Relaxed structures: Pm-3m NiAl(110) on P-62m TaN(10-10)

5 cells of NiAl(110) on 4 of TaN(10-10), with [001] along [0001]; the film is strained by +2.8% and +1.7% in the plane and −0.8% along its normal. The learned potential PET-MAD placed the film on the substrate, for up to three pairs of terminations. DFT then relaxed up to 6 Å on each side of the interface, with the rest of the substrate held and the rest of the film rigid, and the same atoms of each slab alone.

The interface (30 Al, 36 N, 30 Ni and 36 Ta atoms), relaxed in r2SCAN+rVV10:
132
Lattice="2.905 0 0 0 20.7709 0 0 0 38.4" pbc="T T F"
Ta 1.453 0.236 7.312
N 0.005 1.69 7.287
Ta 1.453 5.429 7.312
N 0.005 6.883 7.287
Ta 1.453 10.622 7.312
N 0.005 12.076 7.287
Ta 1.453 15.814 7.312
N 0.005 17.269 7.287
N 0.002 4.234 8.239
N 0.002 9.427 8.239
N 0.002 14.62 8.239
N 0.002 19.812 8.239
Ta 1.455 2.652 8.577
Ta 1.455 7.845 8.577
Ta 1.455 13.037 8.577
Ta 1.455 18.23 8.577
Ta 0.001 0 10.106
N 0.002 2.042 10.072
Ta 0.001 5.192 10.106
N 0.002 7.235 10.072
Ta 0.001 10.385 10.106
N 0.002 12.428 10.072
Ta 0.001 15.578 10.106
N 0.002 17.62 10.072
Ta 1.453 2.595 11.584
Ta 1.453 7.788 11.584
Ta 1.453 12.98 11.584
Ta 1.453 18.173 11.584
N 0 4.173 11.862
N 0 9.366 11.862
N 0 14.558 11.862
N 0 19.751 11.862
N 0 1.577 12.827
N 0 6.769 12.827
N 0 11.962 12.827
N 0 17.155 12.827
Ta 1.452 0 13.094
Ta 1.452 5.193 13.094
Ta 1.452 10.386 13.094
Ta 1.452 15.578 13.094
N 2.885 4.641 14.542
Ta 2.882 2.602 14.566
Ta 2.897 7.797 14.59
N 0.013 9.824 14.604
Ta 0.027 12.983 14.6
N 0.022 15.035 14.603
Ta 0.009 18.172 14.61
N 2.896 20.2 14.589
Ta 1.412 5.222 16.01
Ta 1.43 0.001 16.09
Ta 1.481 10.339 16.135
Ta 1.497 15.62 16.113
N 2.861 1.559 16.303
N 2.866 6.771 16.336
N 0.053 11.933 16.345
N 0.033 17.203 16.409
N 2.845 4.175 17.153
N 0.079 14.589 17.324
N 0.018 9.284 17.404
N 2.89 19.821 17.388
Ta 1.378 2.651 17.479
Ta 1.552 12.983 17.595
Ta 1.409 7.647 17.683
Ta 1.472 18.229 17.695
Ta 2.812 0.356 18.999
N 2.8 2.353 18.992
Ta 2.82 4.937 19.019
N 0.142 12.462 18.977
Ta 0.104 15.731 19.041
N 2.812 6.952 19.055
Ta 0.185 10.492 19.057
N 0.058 17.762 19.186
Ni 0.452 12.887 20.833
Al 2.506 2.559 20.947
Al 2.399 18.928 20.883
Al 2.333 6.893 20.981
Ni 1.088 0.178 21.162
Ni 1.097 4.663 21.238
Ni 0.78 8.921 21.252
Al 1.949 14.844 21.282
Ni 0.8 16.965 21.259
Al 2.021 10.897 21.428
Ni 0.995 2.501 22.989
Ni 0.883 6.707 23.02
Ni 0.887 19.062 23.01
Al 2.438 0.426 23.125
Al 2.442 4.597 23.173
Al 2.26 8.759 23.19
Al 2.178 12.912 23.151
Al 2.253 17.016 23.177
Ni 0.712 10.841 23.341
Ni 0.706 14.944 23.271
Ni 0.898 0.46 25.125
Al 2.355 2.518 25.093
Al 2.308 6.66 25.111
Al 2.31 19.157 25.101
Ni 0.893 4.598 25.167
Ni 0.818 8.701 25.168
Al 2.227 10.817 25.231
Ni 0.777 12.889 25.161
Al 2.225 14.993 25.2
Ni 0.814 17.119 25.159
Al 2.287 0.454 27.148
Al 2.287 4.608 27.148
Al 2.287 8.762 27.148
Al 2.287 12.917 27.148
Al 2.287 17.071 27.148
Ni 0.834 2.531 27.159
Ni 0.834 6.686 27.159
Ni 0.834 10.84 27.159
Ni 0.834 14.994 27.159
Ni 0.834 19.148 27.159
Ni 0.833 0.457 29.108
Ni 0.833 4.611 29.108
Ni 0.833 8.765 29.108
Ni 0.833 12.919 29.108
Ni 0.833 17.073 29.108
Al 2.285 2.532 29.157
Al 2.285 6.686 29.157
Al 2.285 10.841 29.157
Al 2.285 14.995 29.157
Al 2.285 19.149 29.157
Ni 0.834 2.535 31.055
Ni 0.834 6.689 31.055
Ni 0.834 10.843 31.055
Ni 0.834 14.997 31.055
Ni 0.834 19.151 31.055
Al 2.285 0.458 31.175
Al 2.285 4.612 31.175
Al 2.285 8.766 31.175
Al 2.285 12.92 31.175
Al 2.285 17.075 31.175

The strained slab of Pm-3m NiAl(110) alone (30 Al and 30 Ni atoms), relaxed in r2SCAN+rVV10:
60
Lattice="2.905 0 0 0 20.7709 0 0 0 24" pbc="T T F"
Al 2.216 2.59 6.967
Al 2.216 6.744 6.968
Al 2.216 10.898 6.968
Al 2.216 15.053 6.968
Al 2.216 19.207 6.968
Ni 0.764 0.513 7.115
Ni 0.764 4.667 7.115
Ni 0.764 8.821 7.115
Ni 0.764 12.975 7.115
Ni 0.764 17.13 7.115
Al 2.216 0.512 9.002
Ni 0.764 2.589 9.03
Al 2.216 4.667 9.002
Ni 0.764 6.743 9.03
Al 2.216 8.821 9.002
Ni 0.764 10.898 9.03
Al 2.216 12.975 9.002
Ni 0.764 15.052 9.03
Al 2.216 17.129 9.002
Ni 0.764 19.206 9.03
Ni 0.764 0.512 10.991
Al 2.216 2.59 11.005
Ni 0.764 4.667 10.991
Al 2.216 6.744 11.005
Ni 0.764 8.821 10.991
Al 2.216 10.898 11.005
Ni 0.764 12.975 10.991
Al 2.216 15.052 11.005
Ni 0.764 17.129 10.991
Al 2.216 19.206 11.005
Al 2.217 0.513 12.993
Ni 0.764 2.591 13.004
Al 2.217 4.668 12.993
Ni 0.764 6.745 13.004
Al 2.217 8.822 12.993
Ni 0.764 10.899 13.004
Al 2.217 12.976 12.993
Ni 0.764 15.053 13.004
Al 2.217 17.13 12.993
Ni 0.764 19.207 13.004
Ni 0.763 0.516 14.953
Al 2.215 2.591 15.003
Ni 0.763 4.67 14.953
Al 2.215 6.746 15.003
Ni 0.763 8.824 14.953
Al 2.215 10.9 15.003
Ni 0.763 12.978 14.953
Al 2.215 15.054 15.003
Ni 0.763 17.133 14.953
Al 2.215 19.208 15.003
Ni 0.764 2.594 16.901
Ni 0.764 6.748 16.901
Ni 0.764 10.902 16.901
Ni 0.764 15.057 16.901
Ni 0.764 19.211 16.901
Al 2.215 0.517 17.02
Al 2.215 4.671 17.02
Al 2.215 8.825 17.02
Al 2.215 12.98 17.02
Al 2.215 17.134 17.02

The interface (30 Al, 36 N, 30 Ni and 36 Ta atoms), relaxed in r2SCAN+rVV10:
132
Lattice="2.905 0 0 0 20.7709 0 0 0 38.4" pbc="T T F"
Ta 0.007 2.646 7.129
Ta 0.007 7.839 7.129
Ta 0.007 13.032 7.129
Ta 0.007 18.224 7.129
N 0.003 4.528 7.267
N 0.003 9.721 7.267
N 0.003 14.913 7.267
N 0.003 20.106 7.267
Ta 1.456 5.159 8.624
Ta 1.456 10.351 8.624
Ta 1.456 15.544 8.624
Ta 1.456 20.737 8.624
N 0.003 1.628 8.849
N 0.003 6.821 8.849
N 0.003 12.014 8.849
N 0.003 17.207 8.849
N 0.003 4.198 9.935
N 0.003 9.39 9.935
N 0.003 14.583 9.935
N 0.003 19.776 9.935
Ta 1.455 2.612 10.159
Ta 1.455 7.804 10.159
Ta 1.455 12.997 10.159
Ta 1.455 18.19 10.159
Ta 0.002 0.012 11.675
N 0.002 2.032 11.653
Ta 0.002 5.205 11.675
N 0.002 7.225 11.653
Ta 0.002 10.397 11.675
N 0.002 12.417 11.653
Ta 0.002 15.59 11.675
N 0.002 17.61 11.653
Ta 1.452 2.596 13.165
Ta 1.452 7.789 13.165
Ta 1.452 12.982 13.165
Ta 1.452 18.175 13.165
N 0 4.173 13.432
N 0 9.366 13.432
N 0 14.558 13.432
N 0 19.751 13.432
N 0 1.588 14.433
N 0 6.784 14.397
N 0 11.956 14.38
N 0 17.15 14.384
Ta 1.452 5.204 14.646
Ta 1.452 0.003 14.698
Ta 1.452 10.381 14.657
Ta 1.452 15.569 14.656
N 0 4.647 16.116
Ta 0 12.965 16.145
N 0 14.989 16.14
Ta 0 18.161 16.146
Ta 0 2.59 16.227
Ta 0 7.791 16.18
N 0 9.827 16.152
N 0 20.201 16.208
Ta 1.452 5.224 17.618
Ta 1.452 10.427 17.629
Ta 1.452 15.56 17.615
Ta 1.452 20.746 17.731
N 0.001 11.989 17.929
N 0 17.093 17.884
N 2.905 1.523 18.016
N 0 6.794 17.967
N 0 4.16 18.705
N 2.904 9.507 18.937
N 0 14.612 18.977
Ta 1.452 18.106 19.009
N 2.905 19.66 18.964
Ta 1.452 2.688 19.091
Ta 1.452 7.885 19.129
Ta 1.453 13.033 19.07
Al 2.901 10.507 20.704
Al 2.904 15.291 20.841
Al 2.903 19.505 21.076
Ni 1.45 4.696 21.295
Al 2.902 6.742 21.292
Ni 1.445 12.462 21.332
Ni 1.45 17.311 21.282
Ni 1.45 0.708 21.384
Al 2.903 2.659 21.436
Ni 1.449 8.744 21.615
Ni 1.449 15.038 22.884
Ni 1.45 19.248 23.129
Ni 1.449 10.818 23.244
Al 2.9 12.977 23.201
Al 2.902 17.135 23.227
Al 2.902 0.55 23.294
Al 2.902 4.696 23.258
Ni 1.449 6.723 23.331
Ni 1.45 2.631 23.384
Al 2.902 8.786 23.418
Al 2.902 15.056 25.121
Ni 1.449 4.669 25.237
Al 2.901 10.935 25.233
Ni 1.449 12.988 25.212
Ni 1.45 17.133 25.24
Al 2.902 19.192 25.201
Ni 1.45 0.47 25.262
Al 2.902 2.584 25.301
Al 2.902 6.735 25.29
Ni 1.449 8.865 25.313
Al 2.902 0.514 27.237
Ni 1.449 2.592 27.248
Al 2.902 4.668 27.237
Ni 1.449 6.746 27.248
Al 2.902 8.823 27.237
Ni 1.449 10.9 27.248
Al 2.902 12.977 27.237
Ni 1.449 15.054 27.248
Al 2.902 17.131 27.237
Ni 1.449 19.208 27.248
Ni 1.448 0.517 29.197
Al 2.9 2.592 29.247
Ni 1.448 4.671 29.197
Al 2.9 6.747 29.247
Ni 1.448 8.825 29.197
Al 2.9 10.901 29.247
Ni 1.448 12.979 29.197
Al 2.9 15.055 29.247
Ni 1.448 17.134 29.197
Al 2.9 19.209 29.247
Ni 1.449 2.595 31.145
Ni 1.449 6.749 31.145
Ni 1.449 10.903 31.145
Ni 1.449 15.058 31.145
Ni 1.449 19.212 31.145
Al 2.9 0.518 31.264
Al 2.9 4.672 31.264
Al 2.9 8.826 31.264
Al 2.9 12.981 31.264
Al 2.9 17.135 31.264

The interface (30 Al, 36 N, 30 Ni and 36 Ta atoms), relaxed in r2SCAN+rVV10:
132
Lattice="2.905 0 0 0 20.7709 0 0 0 38.4" pbc="T T F"
N 0.005 4.114 7.069
N 0.005 9.307 7.069
N 0.005 14.5 7.069
N 0.005 19.693 7.069
Ta 1.457 2.806 7.45
Ta 1.457 7.998 7.45
Ta 1.457 13.191 7.45
Ta 1.457 18.384 7.45
Ta 0.001 0.018 8.725
Ta 0.001 5.21 8.725
Ta 0.001 10.403 8.725
Ta 0.001 15.596 8.725
N 0.004 2.041 8.815
N 0.004 7.234 8.815
N 0.004 12.427 8.815
N 0.004 17.62 8.815
Ta 1.454 2.6 10.317
Ta 1.454 7.793 10.317
Ta 1.454 12.986 10.317
Ta 1.454 18.179 10.317
N 0.001 4.196 10.52
N 0.001 9.389 10.52
N 0.001 14.582 10.52
N 0.001 19.775 10.52
N 0.001 1.585 11.546
N 0.001 6.778 11.546
N 0.001 11.97 11.546
N 0.001 17.163 11.546
Ta 1.453 0.003 11.787
Ta 1.453 5.196 11.787
Ta 1.453 10.388 11.787
Ta 1.453 15.581 11.787
Ta 0 2.596 13.3
N 0 4.636 13.3
Ta 0 7.789 13.3
N 0 9.829 13.3
Ta 0 12.982 13.3
N 0 15.021 13.3
Ta 0 18.175 13.3
N 0 20.214 13.3
Ta 1.456 5.184 14.809
Ta 1.467 10.379 14.816
Ta 1.463 15.566 14.808
Ta 1.452 20.761 14.79
N 2.902 1.567 15.041
N 0.011 6.759 15.043
N 0.02 11.956 15.048
N 0.007 17.137 15.04
N 0.001 19.732 16.009
N 2.901 4.181 16.069
N 0.025 9.382 16.074
N 0.025 14.577 16.073
Ta 1.445 2.581 16.27
Ta 1.474 7.777 16.269
Ta 1.488 12.978 16.271
Ta 1.46 18.147 16.262
N 2.887 2.006 17.745
N 0.023 7.183 17.729
N 0.058 12.432 17.747
N 0.02 17.578 17.75
Ta 2.89 20.741 17.78
Ta 2.872 5.146 17.904
Ta 0.06 10.394 17.883
Ta 0.04 15.56 17.897
Ta 1.418 2.548 19.202
Ta 1.5 7.83 19.179
Ta 1.518 13.047 19.182
Ta 1.458 18.186 19.212
N 2.851 19.651 19.437
N 0.136 9.266 19.542
N 2.882 4.006 19.645
N 0.047 14.501 19.674
Ni 0.584 5.729 20.493
Al 2.327 15.83 21.021
Al 2.326 11.363 21.136
Al 2.54 20.077 21.242
Ni 1.069 1.388 21.439
Ni 0.713 9.287 21.417
Ni 0.513 13.633 21.442
Al 2.612 3.419 21.501
Ni 0.849 17.704 21.522
Al 2.24 7.266 21.68
Ni 0.796 11.531 23.181
Ni 0.832 15.654 23.208
Ni 1.004 19.883 23.207
Al 2.469 1.171 23.394
Ni 1.039 3.247 23.434
Al 2.426 5.314 23.422
Al 2.258 9.504 23.391
Al 2.178 13.588 23.391
Al 2.335 17.769 23.417
Ni 0.848 7.451 23.554
Al 2.312 11.567 25.319
Al 2.327 15.686 25.312
Al 2.395 19.835 25.328
Ni 0.965 1.135 25.369
Al 2.418 3.225 25.408
Ni 0.941 5.303 25.382
Ni 0.868 9.504 25.392
Ni 0.85 13.654 25.384
Ni 0.902 17.742 25.391
Al 2.337 7.402 25.452
Al 2.357 1.157 27.37
Ni 0.904 3.234 27.381
Al 2.357 5.311 27.37
Ni 0.904 7.389 27.381
Al 2.357 9.465 27.37
Ni 0.904 11.543 27.381
Al 2.357 13.62 27.37
Ni 0.904 15.697 27.381
Al 2.357 17.774 27.37
Ni 0.904 19.851 27.381
Ni 0.903 1.16 29.329
Ni 0.903 5.314 29.329
Ni 0.903 9.468 29.329
Ni 0.903 13.622 29.329
Ni 0.903 17.776 29.329
Al 2.355 3.235 29.38
Al 2.355 7.389 29.38
Al 2.355 11.544 29.38
Al 2.355 15.698 29.38
Al 2.355 19.852 29.38
Ni 0.904 3.238 31.277
Ni 0.904 7.392 31.277
Ni 0.904 11.546 31.277
Ni 0.904 15.7 31.277
Ni 0.904 19.855 31.277
Al 2.355 1.161 31.396
Al 2.355 5.315 31.396
Al 2.355 9.469 31.396
Al 2.355 13.623 31.396
Al 2.355 17.778 31.396
